Relaxed point defects in GaAlSb2 (P-4m2)

Each is one defect in a periodic cell, named by the atoms that it adds and removes. Nearby atoms may have rearranged, and its site needn't be the most stable one. Unless it was free, the lattice is the bulk crystal's, which may come from another functional.

One interstitial Cl atom (Al12ClGa12Sb24, charge +1), loosely relaxed in HSE06:
49
Lattice="-4.3378 -8.6755 -6.1286 4.3378 -8.6755 6.1286 -8.6755 4.3378 6.1286" pbc="T T T"
Al -6.464 -6.511 -3.076
Al -2.173 -10.841 -2.992
Sb -2.178 -12.999 -1.475
Sb -6.512 -8.649 -1.512
Sb -2.142 -8.642 -1.526
Sb -6.52 -4.353 -1.532
Sb -2.17 -4.332 -1.51
Sb -10.855 -5.156 -1.105
Ga -4.37 -12.982 0.009
Ga 0.007 -13.007 0.014
Ga -8.662 -8.658 0.028
Ga -4.312 -8.615 -0.032
Ga -4.348 -4.295 0.002
Ga -0.014 -8.693 0.053
Ga -0.048 -4.369 0.08
Ga -8.555 -4.533 0.164
Ga -0.129 -0.197 0.181
Sb 0.047 -15.229 1.498
Sb -4.297 -10.774 1.482
Sb -4.309 -6.452 1.511
Sb -8.692 -2.191 1.49
Sb -4.363 -2.131 1.544
Sb -0.018 -10.867 1.571
Sb 0.019 -6.536 1.582
Sb -8.606 -6.614 1.712
Sb -0.086 -2.297 1.717
Al -6.495 -10.216 2.794
Al 2.156 -10.855 3.099
Al -2.194 -10.824 3.106
Al -2.169 -6.489 3.079
Al 2.184 -6.482 3.127
Al -6.409 -6.217 3.093
Al -10.824 -2.154 3.068
Al -6.543 -2.039 3.063
Al -2.268 -2.186 3.175
Sb -2.168 -8.651 4.607
Sb 2.193 -8.692 4.607
Sb -6.494 -8.301 4.628
Cl -6.414 -11.348 4.71
Sb -2.214 -4.359 4.654
Sb -6.513 -4.131 4.672
Sb -6.534 0.118 4.684
Ga -4.337 -8.678 6.11
Ga 0.015 -8.672 6.109
Ga -4.344 -4.341 6.179
Sb -4.395 -6.53 7.647
Sb 0.064 -6.496 7.61
Sb -4.366 -2.146 7.661
Al -2.159 -6.569 8.983

One interstitial Cl atom (Al12ClGa12Sb24, atomic moments summing to 0.5 μB), loosely relaxed in HSE06:
49
Lattice="-4.3378 -8.6755 -6.1286 4.3378 -8.6755 6.1286 -8.6755 4.3378 6.1286" pbc="T T T"
Al -6.484 -6.48 -3.074
Al -2.175 -10.839 -3.027
Sb -2.174 -12.988 -1.486
Sb -6.517 -8.638 -1.524
Sb -2.144 -8.64 -1.546
Sb -6.529 -4.335 -1.517
Sb -2.145 -4.321 -1.517
Sb -10.866 -5.377 -0.845
Ga -4.364 -12.977 0.009
Ga -0.016 -8.677 0.04
Ga -8.693 -8.645 0
Ga -4.312 -8.604 -0.048
Ga -4.328 -4.289 -0.023
Ga 0 -4.355 0.05
Ga -8.59 -4.475 0.155
Ga -0.112 -0.127 0.176
Sb 0.032 -15.184 1.519
Sb -4.296 -10.759 1.469
Sb -4.308 -6.442 1.501
Sb -8.686 -2.172 1.492
Sb -4.345 -2.143 1.529
Sb -0.016 -10.845 1.564
Sb 0.018 -6.52 1.569
Sb -8.603 -6.598 1.687
Sb -0.091 -2.274 1.689
Al -6.493 -10.247 2.822
Al -6.528 -2.119 3.039
Al -2.192 -10.819 3.101
Al 2.161 -10.835 3.099
Al -2.168 -6.484 3.075
Al 2.187 -6.478 3.115
Al -6.415 -6.255 3.092
Al -10.82 -2.138 3.062
Al -2.256 -2.189 3.169
Cl -6.434 -11.423 4.645
Sb 2.183 -8.671 4.619
Sb -2.169 -8.645 4.61
Sb -6.483 -8.315 4.62
Sb -6.525 0 4.604
Sb -2.222 -4.358 4.659
Sb -6.508 -4.179 4.663
Ga -8.66 -8.653 6.133
Ga -4.34 -8.665 6.119
Ga 0.009 -8.65 6.123
Ga -4.352 -4.341 6.194
Sb 0.021 -6.474 7.638
Sb -4.362 -2.125 7.645
Sb -4.37 -6.521 7.674
Al -2.172 -6.553 9.107

One interstitial Cl atom (Al12ClGa12Sb24, charge -1), relaxed in HSE06:
49
Lattice="-4.3378 -8.6755 -6.1286 4.3378 -8.6755 6.1286 -8.6755 4.3378 6.1286" pbc="T T T"
Al -6.523 -6.498 -3.086
Sb -2.185 -12.939 -1.582
Sb -6.461 -8.69 -1.563
Sb -2.158 -4.404 -1.589
Sb -6.475 -4.34 -1.556
Sb -2.158 -8.666 -1.308
Ga -0.057 -12.969 -0.029
Ga -8.619 -8.703 -0.026
Ga -8.636 -4.35 -0.008
Ga -4.302 -4.343 -0.029
Ga -4.362 -8.674 0.09
Ga 0.032 -8.661 0.103
Sb -0.073 -15.114 1.476
Sb 0.014 -10.852 1.544
Sb -8.587 -6.583 1.516
Sb 0.034 -6.474 1.547
Sb -0.073 -2.256 1.485
Sb -4.329 -2.178 1.507
Sb -8.595 -2.109 1.508
Sb -4.352 -10.871 1.553
Sb -4.332 -6.478 1.553
Cl -10.854 -4.345 1.724
Al -10.847 -6.359 3.015
Al -10.852 -2.309 3.011
Al -6.522 -10.864 3.07
Al 2.168 -10.879 3.077
Al -2.162 -10.847 3.061
Al -6.48 -6.516 3.098
Al -2.147 -6.488 3.057
Al -2.18 -2.204 3.052
Al -6.473 -2.147 3.063
Sb 2.127 -8.676 4.542
Sb -6.52 -13.04 4.552
Sb -6.516 -8.693 4.613
Sb -2.173 -8.663 4.57
Sb -6.53 -4.324 4.608
Sb -2.187 -4.345 4.618
Sb -6.481 0.008 4.6
Ga -4.325 -8.655 6.113
Ga -0.009 -8.683 6.106
Ga 4.275 -8.69 6.105
Ga -4.362 -4.343 6.135
Ga 0.013 -4.339 6.113
Ga -8.698 -0.04 6.08
Sb -4.356 -6.51 7.645
Sb -0.013 -6.518 7.629
Sb -4.337 -2.175 7.645
Al -2.177 -6.517 9.159
Al -6.49 -2.126 9.209
